Relaxed point defects in NbTaC2 (P63/mmc)

Each is one defect in a periodic cell, named by the atoms that it adds and removes. Nearby atoms may have rearranged, and its site needn't be the most stable one. Unless it was free, the lattice is the bulk crystal's, which may come from another functional.

One C vacancy (C35Nb18Ta18), relaxed in r2SCAN:
71
Lattice="-9.3944 0 0 4.6972 -8.1358 0 0 0 10.4961" pbc="T T T"
Nb -1.583 -8.126 0.001
Nb 1.583 -8.126 0.001
Nb 0 -5.442 0.043
Nb -7.813 -2.703 0.043
Nb -4.697 -2.732 0.001
Nb -1.581 -2.703 0.043
C -1.576 -6.329 1.283
C 1.576 -6.329 1.283
C -6.257 -3.624 1.283
C -3.138 -3.624 1.283
C 0 -3.616 1.305
C -7.833 -0.894 1.283
C -4.697 -0.904 1.281
C -1.562 -0.894 1.283
Ta 0 -7.228 2.626
Ta -1.585 -4.531 2.622
Ta 1.585 -4.531 2.622
Ta -6.267 -1.81 2.626
Ta -3.128 -1.81 2.626
Ta 0 -1.786 2.622
Ta -3.105 -7.247 2.656
Ta 3.105 -7.247 2.656
Ta -4.697 -4.49 2.656
C -4.697 -6.328 3.851
C -1.559 -6.336 3.969
C 1.559 -6.336 3.969
C -6.259 -3.606 3.969
C -3.135 -3.606 3.969
C 0 -3.616 3.967
C -7.818 -0.905 3.969
C -4.697 -0.904 3.966
C -1.576 -0.905 3.969
Nb -4.697 -8.118 5.203
Nb -6.248 -5.433 5.203
Nb -3.147 -5.433 5.203
Nb 0 -5.427 5.274
Nb -7.826 -2.71 5.274
Nb -4.697 -2.709 5.253
Nb -1.568 -2.71 5.274
Nb -6.26 -0.002 5.253
Nb -3.134 -0.002 5.253
C -3.137 -7.228 6.532
C 0 -7.241 6.541
C 3.137 -7.228 6.532
C -4.697 -4.527 6.532
C -1.576 -4.526 6.531
C 1.576 -4.526 6.531
C -6.255 -1.803 6.541
C -3.14 -1.803 6.541
C 0 -1.796 6.531
Ta -4.697 -6.328 7.901
Ta -1.564 -6.325 7.873
Ta 1.564 -6.325 7.873
Ta -6.266 -3.615 7.873
Ta -3.128 -3.615 7.873
Ta 0 -3.616 7.902
Ta -7.83 -0.907 7.873
Ta -4.697 -0.904 7.881
Ta -1.565 -0.907 7.873
C -3.129 -7.233 9.215
C 0 -7.234 9.225
C 3.129 -7.233 9.215
C -4.697 -4.518 9.215
C -1.568 -4.521 9.225
C 1.568 -4.521 9.225
C -6.261 -1.807 9.225
C -3.134 -1.807 9.225
C 0 -1.805 9.225
Nb -3.071 -5.389 10.43
Nb 3.071 -5.389 10.43
Nb 0 -0.07 10.43
